Relaxed structures from a DFT study of Mo(CO)3 adsorbed on Mo/Si-terminated tetragonal MoSi2(110)

They can include metastable forms and reference structures, such as a clean host or a free molecule. Learned potentials proposed many of the starting structures, and made any amorphous part.

A slab (C3Mo29O3Si56), relaxed in rev-vdW-DF2 with the first 42 atoms held:
91
Lattice="12.0174 0 0 -6.0044 10.4182 0 0 0 22.5" pbc="T T F"
Si 10.746 0.245 6
Mo 8.155 0.744 6
Si 5.564 1.243 6
Si 3.021 1.733 6
Mo 0.43 2.232 6
Si 9.857 2.732 6
Si 7.314 3.222 6
Mo 4.723 3.721 6
Si 2.132 4.22 6
Si -0.411 4.71 6
Mo -3.002 5.209 6
Si 6.424 5.708 6
Si 3.881 6.198 6
Mo 1.29 6.697 6
Si -1.301 7.197 6
Si -3.844 7.686 6
Mo 5.583 8.186 6
Si 2.992 8.685 6
Si 0.449 9.175 6
Mo -2.142 9.674 6
Si -4.733 10.173 6
Mo 0 0 8.274
Si 9.426 0.499 8.274
Si 6.884 0.989 8.274
Mo 4.293 1.488 8.274
Si 1.702 1.988 8.274
Si -0.841 2.477 8.274
Mo 8.585 2.977 8.274
Si 5.994 3.476 8.274
Si 3.451 3.966 8.274
Mo 0.86 4.465 8.274
Si -1.731 4.964 8.274
Si 7.744 5.454 8.274
Mo 5.153 5.953 8.274
Si 2.562 6.452 8.274
Si 0.019 6.942 8.274
Mo -2.572 7.441 8.274
Si 6.854 7.941 8.274
Si 4.312 8.431 8.274
Mo 1.721 8.93 8.274
Si -0.871 9.429 8.274
Si -3.413 9.919 8.274
Mo 8.158 0.752 10.53
Mo 0.434 2.237 10.515
Mo 4.725 3.731 10.544
Mo 1.293 6.697 10.509
Mo 5.58 8.186 10.505
Mo -2.141 9.657 10.518
Si 10.744 0.249 10.568
Si 5.564 1.236 10.563
Si 3.017 1.728 10.559
Si 9.866 2.727 10.554
Si 7.297 3.22 10.59
Si 2.139 4.222 10.568
Si -0.409 4.71 10.566
Mo 9.012 5.199 10.551
Si 6.406 5.714 10.57
Si 3.88 6.2 10.579
Si -1.286 7.197 10.57
Si -3.833 7.697 10.566
Si 2.991 8.685 10.558
Si 0.446 9.173 10.57
Si -4.731 10.18 10.561
Mo -0.003 0.005 12.711
Mo 4.276 1.467 12.699
Mo 0.864 4.477 12.707
Mo 1.729 8.921 12.714
Si 9.422 0.463 12.829
Si 6.877 0.923 12.831
Si 1.683 2.003 12.832
Si -0.809 2.468 12.831
Mo 8.597 2.911 12.847
Si -1.695 4.977 12.83
Si 7.75 5.544 12.75
Mo 5.182 5.993 12.773
Si 2.55 6.463 12.809
Si 0.052 6.939 12.819
Mo -2.578 7.454 12.765
Si 6.818 7.992 12.76
Si 4.32 8.421 12.806
Si -0.908 9.454 12.842
Si -3.396 9.922 12.812
Si 5.871 3.416 12.892
Si 3.437 3.949 12.865
C 8.507 2.787 14.829
Mo 7.137 4.487 14.838
O -3.325 7.167 15.025
C 8.005 6.171 15.066
C 5.546 5.088 15.909
O 8.314 2.787 16.027
O 4.598 5.423 16.489

A slab (C3Mo29O3Si56), relaxed in rev-vdW-DF2 with the first 42 atoms held:
91
Lattice="12.0174 0 0 -6.0044 10.4182 0 0 0 22.5" pbc="T T F"
Si 10.746 0.245 6
Mo 8.155 0.744 6
Si 5.564 1.243 6
Si 3.021 1.733 6
Mo 0.43 2.232 6
Si 9.857 2.732 6
Si 7.314 3.222 6
Mo 4.723 3.721 6
Si 2.132 4.22 6
Si -0.411 4.71 6
Mo -3.002 5.209 6
Si 6.424 5.708 6
Si 3.881 6.198 6
Mo 1.29 6.697 6
Si -1.301 7.197 6
Si -3.844 7.686 6
Mo 5.583 8.186 6
Si 2.992 8.685 6
Si 0.449 9.175 6
Mo -2.142 9.674 6
Si -4.733 10.173 6
Mo 0 0 8.274
Si 9.426 0.499 8.274
Si 6.884 0.989 8.274
Mo 4.293 1.488 8.274
Si 1.702 1.988 8.274
Si -0.841 2.477 8.274
Mo 8.585 2.977 8.274
Si 5.994 3.476 8.274
Si 3.451 3.966 8.274
Mo 0.86 4.465 8.274
Si -1.731 4.964 8.274
Si 7.744 5.454 8.274
Mo 5.153 5.953 8.274
Si 2.562 6.452 8.274
Si 0.019 6.942 8.274
Mo -2.572 7.441 8.274
Si 6.854 7.941 8.274
Si 4.312 8.431 8.274
Mo 1.721 8.93 8.274
Si -0.871 9.429 8.274
Si -3.413 9.919 8.274
Mo 8.154 0.759 10.504
Mo 0.431 2.241 10.533
Mo 4.721 3.728 10.542
Mo 9.012 5.211 10.51
Mo 5.582 8.183 10.512
Mo -2.145 9.662 10.495
Si 10.744 0.249 10.56
Si 5.566 1.234 10.555
Si 3.017 1.726 10.565
Si 9.859 2.736 10.566
Si 7.307 3.228 10.567
Si 2.15 4.22 10.598
Si -0.423 4.709 10.551
Si 6.421 5.711 10.578
Si 3.883 6.199 10.606
Mo 1.292 6.68 10.565
Si -1.297 7.19 10.574
Si -3.847 7.687 10.56
Si 2.99 8.701 10.558
Si 0.441 9.182 10.556
Si -4.732 10.168 10.557
Mo 4.304 1.445 12.699
Mo 8.589 2.992 12.709
Mo -2.583 7.434 12.712
Mo 1.698 8.986 12.7
Mo -5.999 10.408 12.705
Si 9.39 0.516 12.812
Si 6.907 1.033 12.81
Si 1.692 1.926 12.84
Si -0.843 2.435 12.83
Si 5.997 3.453 12.842
Mo 0.81 4.397 12.844
Si -1.767 4.961 12.826
Si 7.749 5.464 12.804
Mo 5.139 5.986 12.778
Si 6.837 7.918 12.809
Si 4.343 8.478 12.803
Si -0.903 9.401 12.801
Si -3.388 9.908 12.796
Si 3.524 3.829 12.911
Si 2.603 6.66 12.877
Si 0.034 6.966 12.863
C 0.775 4.353 14.824
Mo 2.81 5.21 14.813
C 4.404 4.378 15.64
C 3.585 6.806 15.701
O 0.922 4.41 16.026
O 5.315 3.855 16.141
O 3.999 7.779 16.186

A slab (C3Mo29O3Si56), relaxed in rev-vdW-DF2 with the first 42 atoms held:
91
Lattice="12.0174 0 0 -6.0044 10.4182 0 0 0 22.5" pbc="T T F"
Si 10.746 0.245 6
Mo 8.155 0.744 6
Si 5.564 1.243 6
Si 3.021 1.733 6
Mo 0.43 2.232 6
Si 9.857 2.732 6
Si 7.314 3.222 6
Mo 4.723 3.721 6
Si 2.132 4.22 6
Si -0.411 4.71 6
Mo -3.002 5.209 6
Si 6.424 5.708 6
Si 3.881 6.198 6
Mo 1.29 6.697 6
Si -1.301 7.197 6
Si -3.844 7.686 6
Mo 5.583 8.186 6
Si 2.992 8.685 6
Si 0.449 9.175 6
Mo -2.142 9.674 6
Si -4.733 10.173 6
Mo 0 0 8.274
Si 9.426 0.499 8.274
Si 6.884 0.989 8.274
Mo 4.293 1.488 8.274
Si 1.702 1.988 8.274
Si -0.841 2.477 8.274
Mo 8.585 2.977 8.274
Si 5.994 3.476 8.274
Si 3.451 3.966 8.274
Mo 0.86 4.465 8.274
Si -1.731 4.964 8.274
Si 7.744 5.454 8.274
Mo 5.153 5.953 8.274
Si 2.562 6.452 8.274
Si 0.019 6.942 8.274
Mo -2.572 7.441 8.274
Si 6.854 7.941 8.274
Si 4.312 8.431 8.274
Mo 1.721 8.93 8.274
Si -0.871 9.429 8.274
Si -3.413 9.919 8.274
Mo 8.155 0.736 10.513
Mo 0.432 2.229 10.514
Mo 4.724 3.732 10.498
Mo -3 5.22 10.531
Mo 1.294 6.703 10.526
Mo 5.577 8.183 10.518
Si 10.74 0.246 10.569
Si 5.555 1.256 10.568
Si 3.028 1.743 10.588
Si 9.859 2.728 10.561
Si 7.313 3.225 10.552
Si 2.137 4.215 10.558
Si -0.414 4.702 10.573
Si 6.425 5.711 10.57
Si 3.876 6.197 10.568
Si -1.3 7.19 10.559
Si -3.854 7.688 10.568
Si 3.002 8.683 10.577
Si 0.462 9.171 10.566
Mo -2.15 9.664 10.562
Si -4.735 10.171 10.572
Mo 8.582 2.977 12.702
Mo 0.872 4.455 12.707
Mo 5.146 5.937 12.714
Mo 6.004 10.411 12.714
Si 9.387 0.512 12.835
Si 6.908 1.025 12.768
Mo 4.311 1.496 12.762
Si 1.663 1.994 12.83
Si -0.814 2.461 12.828
Si 5.968 3.479 12.793
Si 3.48 3.951 12.8
Si -1.749 4.919 12.838
Si 7.742 5.404 12.831
Si 2.531 6.447 12.839
Si 0.06 6.895 12.821
Si 6.796 7.942 12.84
Si 4.337 8.423 12.838
Mo 1.702 8.934 12.762
Si -0.85 9.425 12.79
Mo -2.6 7.38 12.86
Si -3.437 9.999 12.885
C -2.67 7.296 14.839
Mo -2.055 9.37 14.928
O 1.037 9.362 15.051
C -0.161 9.496 15.115
C 3.648 0.561 16.108
O -2.742 7.389 16.05
O 3.458 1.507 16.751

A slab (C3Mo29O3Si56), relaxed in rev-vdW-DF2 with the first 42 atoms held:
91
Lattice="12.0174 0 0 -6.0044 10.4182 0 0 0 22.5" pbc="T T F"
Si 10.746 0.245 6
Mo 8.155 0.744 6
Si 5.564 1.243 6
Si 3.021 1.733 6
Mo 0.43 2.232 6
Si 9.857 2.732 6
Si 7.314 3.222 6
Mo 4.723 3.721 6
Si 2.132 4.22 6
Si -0.411 4.71 6
Mo -3.002 5.209 6
Si 6.424 5.708 6
Si 3.881 6.198 6
Mo 1.29 6.697 6
Si -1.301 7.197 6
Si -3.844 7.686 6
Mo 5.583 8.186 6
Si 2.992 8.685 6
Si 0.449 9.175 6
Mo -2.142 9.674 6
Si -4.733 10.173 6
Mo 0 0 8.274
Si 9.426 0.499 8.274
Si 6.884 0.989 8.274
Mo 4.293 1.488 8.274
Si 1.702 1.988 8.274
Si -0.841 2.477 8.274
Mo 8.585 2.977 8.274
Si 5.994 3.476 8.274
Si 3.451 3.966 8.274
Mo 0.86 4.465 8.274
Si -1.731 4.964 8.274
Si 7.744 5.454 8.274
Mo 5.153 5.953 8.274
Si 2.562 6.452 8.274
Si 0.019 6.942 8.274
Mo -2.572 7.441 8.274
Si 6.854 7.941 8.274
Si 4.312 8.431 8.274
Mo 1.721 8.93 8.274
Si -0.871 9.429 8.274
Si -3.413 9.919 8.274
Mo 8.157 0.762 10.538
Mo 0.432 2.239 10.515
Mo 4.721 3.737 10.541
Mo 9.015 5.199 10.547
Mo 1.296 6.696 10.521
Mo 5.578 8.184 10.509
Mo -2.142 9.655 10.522
Si 10.743 0.25 10.569
Si 5.56 1.223 10.559
Si 3.015 1.728 10.554
Si 9.871 2.729 10.554
Si 7.302 3.225 10.566
Si 2.134 4.222 10.564
Si -0.405 4.713 10.577
Si 6.407 5.715 10.57
Si 3.88 6.206 10.565
Si -1.286 7.197 10.575
Si -3.838 7.698 10.56
Si 2.995 8.692 10.564
Si 0.45 9.17 10.576
Si -4.731 10.182 10.562
Mo 12.01 0.009 12.708
Mo 4.27 1.452 12.692
Mo 0.882 4.471 12.718
Si 7.779 5.553 12.746
Mo 1.743 8.932 12.718
Si 9.426 0.492 12.839
Si 6.89 0.916 12.848
Si 1.686 1.988 12.827
Si -0.811 2.476 12.838
Mo 8.554 2.964 12.831
Si 5.928 3.319 12.787
Si 3.449 3.93 12.836
Si -1.701 4.936 12.843
Mo 5.203 5.957 12.81
Si 2.569 6.473 12.819
Si 0.048 6.943 12.834
Mo -2.579 7.443 12.757
Si 6.832 8.022 12.765
Si 4.333 8.413 12.824
Si -3.39 9.909 12.828
Si -0.895 9.438 12.853
C 8.214 2.834 14.799
Mo 6.704 4.753 14.761
C 8.075 6.064 15.066
O -3.177 7 15.056
C 5.411 5.98 15.669
O 7.877 2.753 15.938
O 4.698 6.717 16.228

A slab (C3Mo29O3Si56), relaxed in rev-vdW-DF2 with the first 42 atoms held:
91
Lattice="12.0174 0 0 -6.0044 10.4182 0 0 0 22.5" pbc="T T F"
Si 10.746 0.245 6
Mo 8.155 0.744 6
Si 5.564 1.243 6
Si 3.021 1.733 6
Mo 0.43 2.232 6
Si 9.857 2.732 6
Si 7.314 3.222 6
Mo 4.723 3.721 6
Si 2.132 4.22 6
Si -0.411 4.71 6
Mo -3.002 5.209 6
Si 6.424 5.708 6
Si 3.881 6.198 6
Mo 1.29 6.697 6
Si -1.301 7.197 6
Si -3.844 7.686 6
Mo 5.583 8.186 6
Si 2.992 8.685 6
Si 0.449 9.175 6
Mo -2.142 9.674 6
Si -4.733 10.173 6
Mo 0 0 8.274
Si 9.426 0.499 8.274
Si 6.884 0.989 8.274
Mo 4.293 1.488 8.274
Si 1.702 1.988 8.274
Si -0.841 2.477 8.274
Mo 8.585 2.977 8.274
Si 5.994 3.476 8.274
Si 3.451 3.966 8.274
Mo 0.86 4.465 8.274
Si -1.731 4.964 8.274
Si 7.744 5.454 8.274
Mo 5.153 5.953 8.274
Si 2.562 6.452 8.274
Si 0.019 6.942 8.274
Mo -2.572 7.441 8.274
Si 6.854 7.941 8.274
Si 4.312 8.431 8.274
Mo 1.721 8.93 8.274
Si -0.871 9.429 8.274
Si -3.413 9.919 8.274
Mo 0.426 2.233 10.524
Mo 4.723 3.711 10.518
Mo 9.012 5.207 10.506
Mo 1.296 6.705 10.529
Mo 5.587 8.185 10.509
Mo -2.139 9.682 10.524
Si 10.755 0.242 10.552
Mo 8.158 0.741 10.562
Si 5.548 1.245 10.557
Si 3.005 1.736 10.58
Si 9.851 2.743 10.61
Si 7.33 3.224 10.589
Si 2.135 4.218 10.573
Si -0.412 4.708 10.556
Si 6.429 5.709 10.554
Si 3.882 6.196 10.565
Si -1.297 7.193 10.563
Si -3.846 7.689 10.557
Si 3.006 8.674 10.563
Si 0.447 9.168 10.556
Si -4.725 10.171 10.571
Mo 0.853 4.48 12.712
Mo 5.162 5.947 12.703
Mo -2.578 7.421 12.697
Mo 6.011 10.403 12.709
Si 9.478 0.503 12.796
Si 6.831 0.967 12.779
Mo 4.307 1.483 12.751
Si 5.968 3.513 12.777
Si 3.495 3.961 12.838
Si -1.745 4.999 12.775
Si 7.768 5.493 12.791
Si 2.546 6.399 12.827
Si 0.03 6.906 12.843
Si 6.832 7.947 12.831
Si 4.369 8.405 12.839
Si -0.926 9.389 12.821
Si -3.384 9.896 12.845
Si 1.659 1.989 12.86
Si -0.774 2.469 12.853
Mo 8.59 2.989 12.869
Mo 1.742 8.877 12.855
C 1.822 8.797 14.826
Mo 7.958 0.611 14.91
C 6.184 1.255 15.104
O 5.024 1.574 15.082
O 8.872 3.574 15.182
C 8.568 2.419 15.341
O 1.921 8.908 16.03
